Relaxed structures from a DFT study of the Si vacancy at the threading edge (a-type) dislocation in SiC (P63mc)

They can include metastable forms and reference structures, such as a clean host or a free molecule. Learned potentials proposed many of the starting structures, and made any amorphous part.

The defect in the dipole's cell (C240Si239), relaxed in r2SCAN:
479
Lattice="13.9724 -16.1839 0.0157 16.7774 16.1839 -0.0009 0 0 10.0766" pbc="T T T"
Si 3.004 -3.27 0.004
Si 8.9 -3.332 0.009
Si 11.851 -3.199 0.009
Si 9.953 -0.524 0.008
Si 12.974 -0.447 0.01
Si 16.041 -0.385 0.025
Si 23.324 -0.29 0.022
Si 4.043 2.112 0.008
Si 7.656 2.1 0.023
Si 10.865 2.241 0.006
Si 13.957 2.304 0.011
Si 16.952 2.365 0.021
Si 9.014 4.917 0.001
Si 12.138 4.996 0.003
Si 15.194 5.041 0.004
Si 24.172 5.041 0.009
Si 18.189 5.13 0.015
Si 21.181 5.196 0.009
Si 4.803 -0.771 0.075
Si 7.112 -0.801 0.11
Si 19.197 -0.251 0.093
Si 22.547 2.534 0.073
C 5.954 -3.476 1.848
C 14.83 -13.965 1.897
C 10.405 -11.259 1.886
C 13.483 -11.274 1.895
C 16.623 -11.307 1.906
C 8.983 -8.599 1.883
C 12.028 -8.607 1.891
C 15.113 -8.58 1.899
C 18.231 -8.555 1.905
C 21.332 -8.529 1.907
C 7.472 -6.02 1.876
C 10.497 -5.964 1.887
C 13.528 -5.899 1.895
C 16.622 -5.822 1.9
C 19.756 -5.712 1.908
C 22.888 -5.732 1.901
C 8.903 -3.367 1.885
C 3.018 -3.267 1.886
C 11.853 -3.222 1.897
C 14.893 -3.153 1.9
C 24.601 -3.069 1.893
C 18.04 -3.006 1.906
C 21.361 -2.908 1.892
C 7.296 -0.76 1.936
C 4.673 -0.683 1.925
C 1.827 -0.494 1.873
C 10.042 -0.546 1.888
C 12.996 -0.456 1.897
C 16.038 -0.382 1.912
C 26.495 -0.417 1.893
C 29.573 -0.446 1.893
C 23.342 -0.323 1.902
C 4.102 2.1 1.894
C 7.516 2.063 1.904
C 10.802 2.216 1.897
C 28.484 2.246 1.889
C 13.937 2.296 1.897
C 25.422 2.288 1.884
C 16.967 2.391 1.889
C 22.443 2.494 1.866
C 5.82 4.822 1.893
C 8.983 4.892 1.902
C 12.113 4.975 1.895
C 15.17 5.031 1.888
C 24.16 5.023 1.882
C 18.172 5.079 1.884
C 21.135 5.08 1.87
C 22.699 7.623 1.877
C 10.468 7.682 1.892
C 13.566 7.698 1.888
C 16.619 7.704 1.886
C 19.645 7.684 1.877
C 21.194 10.211 1.873
C 18.174 10.327 1.882
C 12.051 10.392 1.884
C 15.137 10.373 1.884
C 16.812 13.03 1.884
C 13.756 13.062 1.882
C 19.184 -0.103 1.95
Si 13.186 -14.859 2.522
Si 11.899 -12.165 2.52
Si 15.007 -12.181 2.521
Si 10.484 -9.499 2.521
Si 13.557 -9.492 2.524
Si 16.666 -9.487 2.524
Si 19.787 -9.5 2.524
Si 8.992 -6.867 2.522
Si 5.934 -6.838 2.52
Si 12.024 -6.838 2.523
Si 15.094 -6.773 2.525
Si 18.211 -6.7 2.525
Si 21.32 -6.663 2.526
Si 4.445 -4.254 2.513
Si 7.449 -4.302 2.514
Si 10.42 -4.213 2.522
Si 13.415 -4.111 2.525
Si 16.518 -4.002 2.528
Si 26.128 -3.998 2.525
Si 22.954 -3.895 2.524
Si 19.715 -3.831 2.532
Si 5.976 -1.775 2.509
Si 8.73 -1.62 2.521
Si 3.185 -1.504 2.531
Si 11.585 -1.435 2.523
Si 14.596 -1.364 2.529
Si 24.856 -1.287 2.519
Si 27.977 -1.343 2.524
Si 17.746 -1.19 2.544
Si 21.65 -1.1 2.515
Si 5.713 0.973 2.47
Si 9.306 1.179 2.507
Si 2.36 1.257 2.502
Si 12.48 1.319 2.521
Si 15.56 1.387 2.533
Si 26.87 1.358 2.518
Si 23.755 1.476 2.502
Si 18.625 1.658 2.53
Si 4.206 3.918 2.499
Si 7.424 3.899 2.5
Si 10.603 4.02 2.513
Si 13.697 4.085 2.521
Si 19.663 4.147 2.501
Si 22.614 4.147 2.5
Si 25.61 4.059 2.51
Si 16.711 4.154 2.52
Si 8.929 6.731 2.514
Si 24.216 6.744 2.518
Si 12.037 6.781 2.518
Si 15.105 6.806 2.521
Si 18.14 6.821 2.524
Si 21.155 6.807 2.52
Si 19.662 9.408 2.52
Si 10.473 9.509 2.512
Si 13.584 9.486 2.515
Si 16.641 9.464 2.519
Si 15.251 12.148 2.514
Si 18.263 12.078 2.519
Si 17.05 14.806 2.512
C 5.956 -1.863 4.327
C 13.247 -14.866 4.422
C 11.93 -12.171 4.416
C 15.029 -12.184 4.421
C 10.497 -9.506 4.413
C 13.568 -9.498 4.42
C 16.673 -9.488 4.427
C 19.79 -9.511 4.433
C 8.994 -6.881 4.405
C 5.937 -6.839 4.4
C 12.024 -6.85 4.415
C 15.09 -6.784 4.425
C 18.213 -6.704 4.432
C 21.321 -6.667 4.433
C 4.439 -4.282 4.386
C 7.451 -4.33 4.391
C 10.415 -4.24 4.405
C 13.391 -4.129 4.42
C 16.494 -4.026 4.431
C 26.15 -4.009 4.427
C 22.947 -3.877 4.437
C 19.718 -3.807 4.439
C 8.756 -1.697 4.402
C 3.229 -1.526 4.406
C 11.536 -1.464 4.418
C 14.525 -1.391 4.423
C 28.043 -1.359 4.418
C 17.623 -1.261 4.426
C 24.951 -1.31 4.408
C 21.748 -1.031 4.411
C 5.654 1.057 4.414
C 9.272 1.179 4.423
C 2.401 1.261 4.414
C 12.405 1.308 4.424
C 26.958 1.343 4.412
C 15.443 1.373 4.427
C 23.968 1.42 4.387
C 18.35 1.586 4.413
C 4.211 3.928 4.41
C 7.413 3.874 4.415
C 10.584 4.01 4.417
C 13.668 4.074 4.421
C 25.65 4.054 4.408
C 16.68 4.151 4.416
C 19.685 4.224 4.392
C 22.638 4.16 4.393
C 8.921 6.718 4.418
C 24.22 6.737 4.405
C 12.027 6.774 4.418
C 15.095 6.799 4.415
C 18.128 6.816 4.407
C 21.171 6.82 4.395
C 19.659 9.395 4.398
C 10.47 9.507 4.418
C 13.589 9.478 4.413
C 16.645 9.457 4.406
C 15.276 12.136 4.407
C 18.281 12.066 4.399
C 17.106 14.789 4.408
C 20.762 0.098 4.651
C 21.095 1.425 4.694
Si 14.866 -13.97 5.043
Si 10.425 -11.267 5.04
Si 13.5 -11.283 5.041
Si 16.629 -11.312 5.038
Si 8.986 -8.616 5.041
Si 12.031 -8.617 5.042
Si 15.112 -8.59 5.042
Si 18.232 -8.566 5.044
Si 21.33 -8.54 5.045
Si 7.473 -6.036 5.04
Si 10.49 -5.985 5.043
Si 13.515 -5.913 5.043
Si 16.607 -5.839 5.045
Si 19.754 -5.721 5.044
Si 22.891 -5.732 5.045
Si 5.95 -3.522 5.044
Si 8.893 -3.423 5.048
Si 3.043 -3.282 5.033
Si 11.821 -3.242 5.043
Si 14.853 -3.169 5.046
Si 24.639 -3.067 5.045
Si 4.788 -0.7 5
Si 29.644 -0.452 5.048
Si 26.585 -0.42 5.037
Si 23.521 -0.306 5.006
Si 7.502 2.019 5.038
Si 4.103 2.114 5.02
Si 10.763 2.209 5.04
Si 28.535 2.238 5.041
Si 13.861 2.28 5.048
Si 25.505 2.287 5.032
Si 22.595 2.415 5.027
Si 5.817 4.81 5.029
Si 8.97 4.869 5.028
Si 12.095 4.965 5.037
Si 15.148 5.027 5.045
Si 24.176 4.992 5.035
Si 18.157 5.079 5.037
Si 21.186 5.098 5.022
Si 22.713 7.626 5.036
Si 10.464 7.673 5.032
Si 13.563 7.693 5.037
Si 16.615 7.703 5.039
Si 19.651 7.673 5.038
Si 21.194 10.196 5.038
Si 18.185 10.319 5.035
Si 12.063 10.388 5.033
Si 15.15 10.368 5.035
Si 16.846 13.022 5.033
Si 13.793 13.058 5.029
Si 17.99 -3.034 5.05
Si 21.379 -2.885 5.053
Si 7.268 -1.023 5.098
Si 9.967 -0.563 5.064
Si 1.907 -0.502 5.053
Si 12.915 -0.472 5.05
Si 15.933 -0.396 5.052
Si 18.902 -0.085 5.051
Si 16.83 2.397 5.057
Si 19.717 2.543 5.107
C 14.856 -13.966 6.938
C 10.427 -11.252 6.927
C 13.494 -11.271 6.931
C 16.622 -11.304 6.934
C 8.996 -8.583 6.921
C 12.032 -8.598 6.929
C 15.111 -8.583 6.936
C 18.231 -8.569 6.943
C 21.331 -8.539 6.944
C 7.479 -6 6.915
C 10.489 -5.948 6.924
C 13.517 -5.896 6.934
C 16.612 -5.84 6.942
C 19.747 -5.729 6.943
C 22.874 -5.719 6.944
C 5.95 -3.498 6.906
C 8.868 -3.35 6.914
C 3.036 -3.278 6.902
C 11.814 -3.219 6.928
C 14.86 -3.162 6.937
C 18 -3.058 6.948
C 24.592 -3.058 6.94
C 5.128 -0.782 6.874
C 6.771 -0.806 6.889
C 2.028 -0.507 6.936
C 9.809 -0.548 6.942
C 12.875 -0.465 6.937
C 29.667 -0.451 6.936
C 15.913 -0.408 6.941
C 26.583 -0.422 6.927
C 18.902 -0.284 6.939
C 23.521 -0.331 6.893
C 4.103 2.117 6.924
C 7.589 2.093 6.936
C 10.804 2.23 6.937
C 28.528 2.246 6.931
C 13.887 2.292 6.94
C 25.503 2.297 6.922
C 22.623 2.543 6.895
C 5.829 4.803 6.931
C 8.996 4.905 6.924
C 12.113 4.986 6.93
C 15.169 5.029 6.934
C 24.194 5.048 6.915
C 18.163 5.112 6.922
C 21.177 5.174 6.893
C 10.468 7.69 6.928
C 13.567 7.705 6.928
C 16.615 7.723 6.921
C 19.645 7.709 6.912
C 22.717 7.669 6.912
C 21.192 10.223 6.911
C 18.179 10.337 6.914
C 12.051 10.401 6.926
C 15.144 10.384 6.922
C 16.842 13.033 6.916
C 13.774 13.066 6.919
C 21.298 -2.844 6.952
C 16.878 2.359 6.953
C 19.738 2.594 6.956
Si 4.576 -2.491 7.544
Si 21.207 3.488 7.549
Si 15.374 13.961 7.549
Si 16.514 -13.108 7.567
Si 13.343 -13.049 7.564
Si 11.977 -10.371 7.562
Si 15.073 -10.387 7.563
Si 18.224 -10.426 7.565
Si 8.95 -10.32 7.563
Si 7.482 -7.715 7.561
Si 10.512 -7.706 7.563
Si 13.559 -7.689 7.563
Si 16.656 -7.663 7.564
Si 19.772 -7.602 7.564
Si 22.873 -7.578 7.566
Si 5.953 -5.182 7.562
Si 8.957 -5.097 7.566
Si 11.962 -5.005 7.563
Si 15.019 -4.961 7.564
Si 18.13 -4.873 7.564
Si 24.486 -4.857 7.562
Si 21.303 -4.758 7.561
Si 7.339 -2.546 7.569
Si 10.244 -2.33 7.564
Si 13.256 -2.256 7.563
Si 16.327 -2.192 7.567
Si 26.249 -2.191 7.561
Si 23.065 -2.071 7.559
Si 19.491 -2.036 7.567
Si 3.751 0.343 7.564
Si 8.091 0.338 7.586
Si 0.551 0.447 7.556
Si 11.239 0.451 7.571
Si 14.303 0.509 7.572
Si 25.141 0.538 7.559
Si 28.195 0.479 7.564
Si 17.308 0.584 7.597
Si 20.104 0.9 7.57
Si 22.318 0.858 7.564
Si 5.838 2.93 7.568
Si 9.131 3.094 7.559
Si 12.289 3.192 7.564
Si 27.055 3.168 7.564
Si 15.331 3.251 7.576
Si 24.118 3.32 7.569
Si 18.251 3.392 7.584
Si 7.388 5.779 7.552
Si 10.523 5.866 7.555
Si 13.618 5.918 7.561
Si 16.645 5.974 7.561
Si 19.661 5.996 7.559
Si 22.711 5.956 7.559
Si 21.186 8.512 7.558
Si 12.02 8.601 7.554
Si 15.098 8.614 7.557
Si 18.142 8.595 7.556
Si 19.725 11.161 7.555
Si 13.632 11.288 7.551
Si 16.701 11.265 7.553
Si 18.418 13.904 7.552
C 8.937 -10.312 9.445
C 7.483 -7.698 9.442
C 5.956 -5.15 9.433
C 8.974 -5.078 9.449
C 4.519 -2.476 9.427
C 7.397 -2.502 9.435
C 3.561 0.37 9.433
C 8.29 0.377 9.442
C 22.043 0.867 9.442
C 24.072 3.321 9.43
C 21.217 3.544 9.41
C 16.662 5.976 9.447
C 19.66 6.014 9.436
C 22.71 5.975 9.436
C 21.189 8.525 9.439
C 15.098 8.619 9.45
C 18.137 8.603 9.444
C 19.71 11.168 9.444
C 13.615 11.294 9.447
C 16.684 11.274 9.447
C 18.368 13.915 9.444
C 15.326 13.967 9.444
C 14.424 -15.725 9.456
C 16.484 -13.098 9.47
C 13.305 -13.039 9.46
C 11.963 -10.362 9.455
C 15.063 -10.379 9.465
C 18.224 -10.426 9.472
C 10.513 -7.696 9.451
C 13.561 -7.677 9.46
C 16.661 -7.655 9.467
C 19.773 -7.592 9.472
C 22.876 -7.574 9.471
C 11.979 -4.987 9.458
C 15.038 -4.946 9.463
C 18.146 -4.859 9.469
C 24.473 -4.854 9.463
C 21.307 -4.764 9.468
C 10.296 -2.305 9.454
C 13.31 -2.238 9.46
C 16.387 -2.177 9.469
C 26.201 -2.188 9.459
C 23.014 -2.082 9.461
C 19.579 -2.043 9.488
C 11.353 0.474 9.453
C 14.407 0.528 9.464
C 25.01 0.542 9.456
C 28.11 0.485 9.456
C 17.47 0.609 9.483
C 20.446 0.894 9.481
C 5.843 2.891 9.466
C 9.167 3.111 9.467
C 12.337 3.208 9.463
C 27.014 3.178 9.45
C 15.387 3.269 9.461
C 18.308 3.39 9.471
C 7.391 5.782 9.46
C 10.537 5.876 9.46
C 13.636 5.928 9.455
C 12.021 8.607 9.453
Si 19.854 2.576 9.985
Si 14.802 -13.961 10.083
Si 13.471 -11.264 10.082
Si 16.604 -11.299 10.085
Si 10.401 -11.244 10.08
Si 8.986 -8.578 10.081
Si 12.025 -8.591 10.081
Si 15.106 -8.575 10.082
Si 18.229 -8.564 10.083
Si 21.331 -8.533 10.085
Si 7.478 -5.979 10.08
Si 10.497 -5.941 10.082
Si 13.527 -5.883 10.082
Si 16.621 -5.826 10.081
Si 19.748 -5.731 10.083
Si 22.879 -5.726 10.077
Si 5.95 -3.434 10.063
Si 14.899 -3.141 10.084
Si 18.04 -3.033 10.085
Si 24.567 -3.047 10.073
Si 21.314 -2.903 10.063
Si 1.897 -0.495 10.066
Si 26.482 -0.405 10.081
Si 29.582 -0.44 10.083
Si 25.43 2.313 10.086
Si 28.469 2.254 10.081
Si 5.828 4.801 10.069
Si 10.477 7.695 10.071
Si 13.573 7.713 10.075
Si 16.621 7.728 10.079
Si 19.649 7.725 10.078
Si 22.72 7.677 10.079
Si 21.197 10.244 10.077
Si 18.169 10.344 10.076
Si 12.044 10.409 10.067
Si 15.134 10.392 10.073
Si 16.806 13.045 10.074
Si 13.74 13.078 10.068

The defect in the dipole's cell (C240Si239, charge -1, net moment 1 μB), relaxed in r2SCAN:
479
Lattice="13.9724 -16.1839 0.0157 16.7774 16.1839 -0.0009 0 0 10.0766" pbc="T T T"
Si 3.003 -3.274 0.004
Si 8.899 -3.337 0.008
Si 11.852 -3.201 0.007
Si 9.955 -0.527 0.007
Si 12.981 -0.448 0.009
Si 16.054 -0.381 0.024
Si 23.314 -0.288 0.018
Si 4.042 2.11 0.006
Si 7.656 2.098 0.022
Si 10.868 2.239 0.005
Si 13.963 2.303 0.01
Si 16.969 2.375 0.019
Si 15.195 5.039 0.004
Si 24.162 5.033 0.012
Si 18.188 5.112 0.013
Si 21.164 5.166 0.021
Si 16.619 7.724 0.003
Si 19.646 7.715 0.005
Si 22.711 7.664 0.007
Si 4.803 -0.774 0.074
Si 7.112 -0.804 0.11
Si 19.221 -0.241 0.091
Si 22.522 2.527 0.07
C 5.952 -3.479 1.849
C 14.828 -13.967 1.895
C 10.401 -11.262 1.886
C 13.481 -11.276 1.894
C 16.62 -11.309 1.904
C 8.98 -8.603 1.885
C 12.025 -8.609 1.891
C 15.111 -8.581 1.898
C 18.229 -8.558 1.903
C 21.33 -8.532 1.905
C 7.468 -6.026 1.877
C 10.495 -5.967 1.887
C 13.527 -5.899 1.895
C 16.622 -5.821 1.898
C 19.754 -5.715 1.905
C 22.885 -5.732 1.899
C 8.903 -3.372 1.884
C 3.017 -3.269 1.886
C 11.854 -3.224 1.896
C 14.896 -3.152 1.898
C 24.595 -3.07 1.889
C 18.046 -3.002 1.904
C 21.352 -2.907 1.89
C 7.297 -0.765 1.935
C 4.673 -0.686 1.924
C 1.826 -0.496 1.872
C 10.044 -0.549 1.887
C 13.003 -0.457 1.895
C 16.059 -0.38 1.911
C 26.489 -0.419 1.89
C 29.57 -0.448 1.892
C 23.326 -0.322 1.898
C 4.1 2.099 1.892
C 7.515 2.06 1.902
C 10.805 2.214 1.896
C 28.481 2.244 1.888
C 13.946 2.296 1.895
C 25.419 2.286 1.882
C 16.989 2.4 1.884
C 22.439 2.49 1.867
C 5.818 4.819 1.891
C 8.982 4.889 1.9
C 12.112 4.974 1.894
C 15.169 5.032 1.887
C 24.155 5.018 1.885
C 18.177 5.07 1.886
C 21.114 5.056 1.885
C 22.691 7.614 1.881
C 10.466 7.681 1.89
C 13.564 7.698 1.887
C 16.618 7.703 1.886
C 19.643 7.68 1.88
C 21.192 10.207 1.874
C 18.173 10.324 1.882
C 12.049 10.392 1.882
C 15.135 10.372 1.883
C 16.81 13.028 1.883
C 13.753 13.061 1.88
C 19.26 -0.099 1.963
Si 13.182 -14.861 2.521
Si 11.894 -12.167 2.519
Si 15.004 -12.183 2.519
Si 10.48 -9.502 2.521
Si 13.554 -9.493 2.522
Si 16.664 -9.488 2.522
Si 19.786 -9.501 2.521
Si 8.989 -6.872 2.522
Si 5.929 -6.848 2.522
Si 12.023 -6.839 2.523
Si 15.094 -6.772 2.523
Si 18.21 -6.699 2.523
Si 21.319 -6.663 2.524
Si 4.443 -4.259 2.514
Si 7.447 -4.307 2.514
Si 10.421 -4.215 2.521
Si 13.418 -4.109 2.524
Si 16.524 -3.995 2.526
Si 26.122 -3.997 2.522
Si 22.942 -3.886 2.52
Si 19.715 -3.83 2.527
Si 5.976 -1.778 2.508
Si 8.732 -1.624 2.52
Si 3.184 -1.507 2.53
Si 11.592 -1.436 2.522
Si 14.613 -1.359 2.528
Si 24.837 -1.285 2.514
Si 27.97 -1.344 2.521
Si 17.78 -1.171 2.543
Si 21.58 -1.068 2.503
Si 5.711 0.972 2.469
Si 9.311 1.177 2.506
Si 2.356 1.255 2.501
Si 12.492 1.319 2.519
Si 15.59 1.394 2.528
Si 26.862 1.356 2.516
Si 23.745 1.473 2.499
Si 18.721 1.75 2.507
Si 4.204 3.917 2.497
Si 7.424 3.897 2.498
Si 10.605 4.018 2.511
Si 13.702 4.084 2.519
Si 19.646 4.087 2.545
Si 22.601 4.14 2.503
Si 25.602 4.055 2.511
Si 16.718 4.151 2.518
Si 8.928 6.729 2.512
Si 24.209 6.737 2.52
Si 12.036 6.78 2.516
Si 15.105 6.803 2.519
Si 18.141 6.808 2.522
Si 21.145 6.785 2.525
Si 19.659 9.4 2.521
Si 10.47 9.511 2.51
Si 13.581 9.485 2.514
Si 16.64 9.459 2.518
Si 15.248 12.146 2.513
Si 18.261 12.074 2.518
Si 17.047 14.804 2.511
C 5.956 -1.866 4.326
C 13.243 -14.867 4.42
C 11.927 -12.173 4.416
C 15.026 -12.186 4.42
C 10.495 -9.508 4.413
C 13.566 -9.5 4.419
C 16.671 -9.49 4.425
C 19.788 -9.513 4.431
C 8.993 -6.883 4.406
C 12.023 -6.852 4.415
C 5.936 -6.842 4.402
C 15.089 -6.786 4.423
C 18.212 -6.706 4.43
C 21.319 -6.669 4.431
C 4.438 -4.285 4.387
C 7.451 -4.333 4.391
C 10.416 -4.243 4.405
C 13.392 -4.13 4.419
C 16.494 -4.027 4.429
C 26.147 -4.01 4.425
C 22.943 -3.876 4.433
C 19.717 -3.811 4.436
C 8.757 -1.7 4.401
C 3.229 -1.528 4.405
C 11.539 -1.465 4.417
C 14.53 -1.391 4.422
C 28.04 -1.36 4.416
C 17.627 -1.263 4.422
C 24.946 -1.311 4.402
C 21.738 -1.027 4.408
C 5.649 1.055 4.412
C 9.272 1.176 4.422
C 2.398 1.259 4.412
C 12.405 1.307 4.422
C 26.954 1.342 4.41
C 15.442 1.372 4.42
C 23.962 1.42 4.385
C 18.342 1.579 4.416
C 4.208 3.927 4.408
C 7.412 3.871 4.413
C 10.583 4.008 4.416
C 13.667 4.073 4.419
C 25.646 4.052 4.409
C 16.679 4.151 4.416
C 19.68 4.248 4.429
C 22.632 4.162 4.397
C 8.919 6.716 4.416
C 24.217 6.735 4.407
C 12.025 6.773 4.416
C 15.092 6.799 4.414
C 18.123 6.82 4.405
C 21.169 6.819 4.401
C 19.657 9.394 4.399
C 10.468 9.506 4.415
C 13.587 9.478 4.412
C 16.642 9.458 4.406
C 15.274 12.136 4.406
C 18.28 12.065 4.399
C 17.104 14.788 4.407
C 20.754 0.104 4.651
C 21.087 1.432 4.682
Si 14.862 -13.972 5.042
Si 10.419 -11.27 5.04
Si 13.495 -11.285 5.039
Si 16.627 -11.313 5.036
Si 8.981 -8.62 5.042
Si 12.028 -8.619 5.041
Si 15.11 -8.591 5.04
Si 18.23 -8.566 5.041
Si 21.329 -8.54 5.043
Si 7.471 -6.04 5.041
Si 10.489 -5.988 5.042
Si 13.515 -5.913 5.042
Si 16.607 -5.838 5.043
Si 19.753 -5.718 5.041
Si 22.889 -5.729 5.042
Si 5.949 -3.526 5.044
Si 8.894 -3.427 5.047
Si 3.042 -3.285 5.032
Si 11.823 -3.243 5.042
Si 14.855 -3.167 5.044
Si 24.634 -3.066 5.041
Si 17.992 -3.03 5.047
Si 21.376 -2.877 5.05
Si 4.788 -0.702 4.998
Si 12.921 -0.472 5.048
Si 29.64 -0.455 5.046
Si 15.941 -0.393 5.048
Si 26.578 -0.421 5.033
Si 23.511 -0.308 4.999
Si 7.503 2.017 5.036
Si 4.1 2.112 5.018
Si 10.766 2.207 5.038
Si 28.529 2.236 5.039
Si 13.867 2.278 5.044
Si 25.496 2.284 5.032
Si 22.586 2.416 5.026
Si 5.816 4.808 5.027
Si 8.971 4.867 5.026
Si 12.097 4.963 5.036
Si 15.152 5.023 5.044
Si 24.167 4.988 5.038
Si 18.156 5.085 5.046
Si 21.178 5.098 5.04
Si 22.707 7.62 5.04
Si 10.463 7.672 5.03
Si 13.563 7.691 5.036
Si 16.614 7.701 5.038
Si 19.647 7.668 5.04
Si 21.191 10.192 5.039
Si 18.183 10.316 5.035
Si 12.061 10.387 5.03
Si 15.148 10.367 5.033
Si 16.843 13.019 5.032
Si 13.789 13.057 5.027
Si 7.27 -1.028 5.098
Si 9.97 -0.565 5.063
Si 1.905 -0.505 5.052
Si 18.894 -0.073 5.053
Si 16.836 2.391 5.054
Si 19.704 2.548 5.107
C 14.853 -13.968 6.937
C 10.423 -11.254 6.927
C 13.491 -11.273 6.93
C 16.619 -11.306 6.932
C 8.993 -8.586 6.923
C 12.029 -8.6 6.929
C 15.109 -8.584 6.934
C 18.229 -8.571 6.94
C 21.329 -8.541 6.942
C 7.477 -6.004 6.916
C 10.488 -5.951 6.925
C 13.516 -5.898 6.933
C 16.61 -5.842 6.94
C 19.746 -5.731 6.94
C 22.873 -5.72 6.941
C 5.949 -3.501 6.906
C 8.867 -3.353 6.914
C 3.035 -3.281 6.902
C 11.814 -3.22 6.927
C 14.86 -3.163 6.936
C 17.999 -3.061 6.945
C 24.591 -3.06 6.937
C 21.298 -2.847 6.949
C 5.128 -0.785 6.873
C 6.771 -0.809 6.888
C 2.027 -0.509 6.935
C 9.81 -0.55 6.941
C 12.877 -0.466 6.936
C 29.666 -0.453 6.934
C 15.917 -0.408 6.939
C 26.582 -0.423 6.925
C 18.901 -0.294 6.934
C 23.526 -0.336 6.885
C 4.1 2.115 6.922
C 7.588 2.09 6.934
C 10.803 2.228 6.935
C 28.524 2.244 6.93
C 13.886 2.291 6.937
C 25.499 2.295 6.922
C 16.87 2.357 6.945
C 22.619 2.543 6.89
C 19.732 2.587 6.95
C 5.827 4.8 6.928
C 8.995 4.903 6.922
C 12.111 4.985 6.929
C 15.166 5.029 6.933
C 24.191 5.046 6.918
C 18.156 5.118 6.92
C 21.176 5.169 6.907
C 10.466 7.689 6.926
C 13.565 7.705 6.927
C 16.611 7.723 6.922
C 19.642 7.706 6.915
C 22.714 7.663 6.917
C 21.191 10.22 6.912
C 18.177 10.335 6.915
C 12.049 10.4 6.925
C 15.142 10.384 6.921
C 16.841 13.032 6.916
C 13.772 13.065 6.917
Si 4.575 -2.494 7.544
Si 22.316 0.854 7.548
Si 7.387 5.778 7.55
Si 13.63 11.287 7.549
Si 15.372 13.959 7.548
Si 13.338 -13.052 7.563
Si 16.51 -13.11 7.565
Si 11.972 -10.374 7.562
Si 15.07 -10.389 7.561
Si 18.222 -10.428 7.563
Si 8.944 -10.324 7.564
Si 7.477 -7.722 7.564
Si 10.508 -7.71 7.563
Si 13.556 -7.691 7.562
Si 16.654 -7.664 7.562
Si 19.771 -7.602 7.562
Si 22.872 -7.578 7.564
Si 5.95 -5.187 7.563
Si 8.955 -5.101 7.567
Si 11.961 -5.006 7.562
Si 15.018 -4.96 7.562
Si 18.129 -4.871 7.562
Si 24.484 -4.857 7.56
Si 21.302 -4.756 7.559
Si 7.338 -2.55 7.569
Si 10.245 -2.333 7.563
Si 13.258 -2.256 7.562
Si 16.33 -2.19 7.565
Si 26.245 -2.191 7.558
Si 23.062 -2.07 7.556
Si 19.489 -2.031 7.567
Si 3.75 0.34 7.563
Si 8.092 0.335 7.584
Si 0.548 0.444 7.554
Si 11.243 0.449 7.569
Si 14.31 0.509 7.57
Si 25.135 0.535 7.556
Si 28.19 0.476 7.562
Si 17.317 0.586 7.596
Si 20.105 0.893 7.565
Si 5.837 2.928 7.566
Si 9.132 3.092 7.557
Si 12.292 3.189 7.563
Si 15.335 3.249 7.576
Si 27.048 3.164 7.563
Si 24.108 3.316 7.57
Si 18.245 3.392 7.577
Si 21.192 3.476 7.564
Si 10.523 5.864 7.553
Si 13.619 5.916 7.56
Si 22.703 5.947 7.57
Si 16.645 5.971 7.565
Si 19.657 5.988 7.564
Si 21.182 8.505 7.561
Si 12.02 8.6 7.552
Si 15.097 8.611 7.556
Si 18.14 8.59 7.558
Si 19.723 11.157 7.555
Si 16.699 11.262 7.553
Si 18.417 13.9 7.552
C 8.931 -10.317 9.446
C 7.477 -7.705 9.444
C 5.954 -5.154 9.434
C 8.971 -5.083 9.45
C 4.518 -2.479 9.427
C 7.396 -2.506 9.434
C 3.561 0.368 9.432
C 8.289 0.374 9.441
C 20.443 0.879 9.43
C 22.042 0.86 9.423
C 27.008 3.176 9.449
C 24.061 3.316 9.431
C 18.293 3.401 9.427
C 21.188 3.52 9.415
C 19.656 6.01 9.44
C 22.698 5.963 9.446
C 21.185 8.521 9.441
C 15.095 8.619 9.449
C 18.135 8.6 9.445
C 19.709 11.165 9.444
C 13.612 11.293 9.446
C 16.682 11.272 9.447
C 18.367 13.913 9.443
C 15.325 13.965 9.443
C 14.423 -15.728 9.455
C 16.482 -13.101 9.468
C 13.302 -13.042 9.458
C 11.959 -10.365 9.455
C 15.061 -10.381 9.464
C 18.222 -10.429 9.47
C 10.509 -7.7 9.452
C 13.558 -7.679 9.46
C 16.659 -7.657 9.466
C 19.77 -7.595 9.469
C 22.874 -7.576 9.469
C 11.976 -4.989 9.457
C 15.037 -4.947 9.462
C 18.145 -4.862 9.467
C 24.47 -4.856 9.46
C 21.306 -4.768 9.465
C 10.295 -2.309 9.453
C 13.31 -2.241 9.459
C 16.389 -2.179 9.467
C 26.198 -2.19 9.457
C 19.58 -2.051 9.486
C 23.01 -2.086 9.458
C 11.354 0.471 9.452
C 14.41 0.526 9.462
C 25.008 0.539 9.453
C 28.109 0.483 9.454
C 17.478 0.607 9.485
C 5.841 2.888 9.464
C 9.166 3.109 9.465
C 12.335 3.206 9.461
C 15.383 3.269 9.46
C 7.389 5.78 9.458
C 10.534 5.875 9.458
C 13.633 5.928 9.454
C 16.658 5.978 9.45
C 12.018 8.607 9.451
Si 14.798 -13.963 10.082
Si 13.466 -11.267 10.081
Si 16.601 -11.301 10.083
Si 10.394 -11.248 10.08
Si 8.98 -8.584 10.083
Si 12.021 -8.594 10.08
Si 15.103 -8.576 10.08
Si 18.227 -8.566 10.081
Si 21.33 -8.534 10.082
Si 7.474 -5.987 10.082
Si 10.495 -5.945 10.082
Si 13.527 -5.884 10.08
Si 16.621 -5.825 10.08
Si 19.747 -5.732 10.08
Si 22.876 -5.727 10.075
Si 5.949 -3.439 10.063
Si 14.903 -3.139 10.082
Si 18.044 -3.03 10.083
Si 24.56 -3.046 10.07
Si 21.307 -2.904 10.061
Si 1.895 -0.498 10.065
Si 26.476 -0.406 10.079
Si 29.578 -0.443 10.082
Si 25.418 2.309 10.085
Si 28.462 2.251 10.08
Si 19.812 2.544 10.059
Si 5.827 4.799 10.067
Si 9.013 4.915 10.076
Si 12.138 4.994 10.077
Si 10.475 7.694 10.069
Si 13.572 7.712 10.073
Si 21.194 10.238 10.078
Si 18.168 10.338 10.077
Si 12.041 10.408 10.065
Si 15.131 10.39 10.072
Si 16.803 13.042 10.073
Si 13.736 13.077 10.066
